Relaxed point defects in Cd10Ga3O16 (R-3m)

Each is one defect in a periodic cell, named by the atoms that it adds and removes. Nearby atoms may have rearranged, and its site needn't be the most stable one. Unless it was free, the lattice is the bulk crystal's, which may come from another functional.

One O vacancy (Cd30Ga9O47, net moment 6.7 μB), relaxed in r2SCAN:
86
Lattice="3.229 1.8643 10.3817 3.229 -9.3213 -20.7634 12.916 7.457 10.3817" pbc="T T T"
O 6.44 -7.445 -14.273
Cd 4.791 -6.496 -12.858
O 6.467 -5.518 -11.718
O 3.215 -5.592 -11.54
O 9.705 -5.577 -11.493
Ga 9.692 -5.587 -9.627
O 6.466 -3.733 -9.264
O 3.225 -3.82 -9.074
O 8.136 -6.449 -9.028
O 9.66 -3.813 -9.018
Cd 6.377 -5.56 -8.02
Cd 8.006 -2.749 -8.01
Cd 11.353 -2.832 -7.928
O 9.676 -1.931 -6.563
O 16.195 -1.815 -6.572
O 5.187 -4.559 -6.38
O 6.545 -2.214 -6.376
O 11.507 -4.534 -6.316
O 12.934 -2.093 -6.344
Cd 8.088 -0.958 -5.203
Cd 11.33 -0.929 -5.208
Cd 14.56 -0.93 -5.207
Ga 6.327 -3.652 -5.092
Cd 9.776 -3.682 -5.113
O 7.896 -2.996 -4.153
O 16.225 0.252 -4.158
O 4.994 -2.881 -4.006
O 11.576 -2.873 -4.015
O 12.963 0.021 -3.841
Cd 12.948 -1.916 -2.457
Cd 11.254 0.962 -2.464
Cd 6.443 -1.908 -2.43
Cd 14.56 0.966 -2.441
O 1.661 -0.953 -1.319
O 8.153 -0.987 -1.317
O 11.254 -0.962 -1.309
O 14.611 -0.972 -1.317
O 4.756 -0.941 -1.294
Ga 9.707 -1.868 -0.759
Ga 3.211 -1.844 -0.74
Cd 6.456 0.003 0.009
Cd 12.921 0.014 -0.007
Ga 9.683 1.888 0.73
Ga 16.118 1.856 0.718
O 17.643 0.923 1.255
O 4.778 0.977 1.337
O 8.148 0.978 1.321
O 11.248 1.036 1.284
O 14.574 0.969 1.305
Cd 8.125 -0.965 2.446
Cd 4.793 -0.958 2.46
Cd 6.46 1.923 2.466
Cd 12.917 1.939 2.453
O 6.484 -0.015 3.833
O 7.879 2.917 4.037
O 11.507 2.898 4.039
O 14.328 2.907 4.032
O 3.221 -0.236 4.062
Cd 4.86 0.925 5.192
Cd 8.075 0.942 5.183
Cd 9.699 3.703 5.174
Ga 12.921 3.704 5.194
Cd 16.136 3.724 5.181
O 12.949 2.057 6.326
O 7.925 4.54 6.326
O 14.307 4.54 6.345
O 6.456 2.12 6.352
O 11.502 4.463 6.358
O 9.696 1.811 6.543
Cd 4.917 2.835 7.93
Cd 8.027 2.828 7.916
Cd 11.36 2.792 7.921
Cd 12.921 5.521 7.917
O 11.228 6.469 9.022
O 9.689 3.786 9.065
O 16.118 3.829 9.073
O 12.904 3.722 9.245
Ga 9.693 5.576 9.631
O 9.672 5.575 11.501
O 16.135 5.627 11.513
O 12.907 5.539 11.688
Cd 11.241 6.488 12.833
Cd 14.581 6.509 12.838
Ga 9.714 5.602 15.579
Cd 14.535 8.292 15.648
Cd 16.132 9.312 20.742
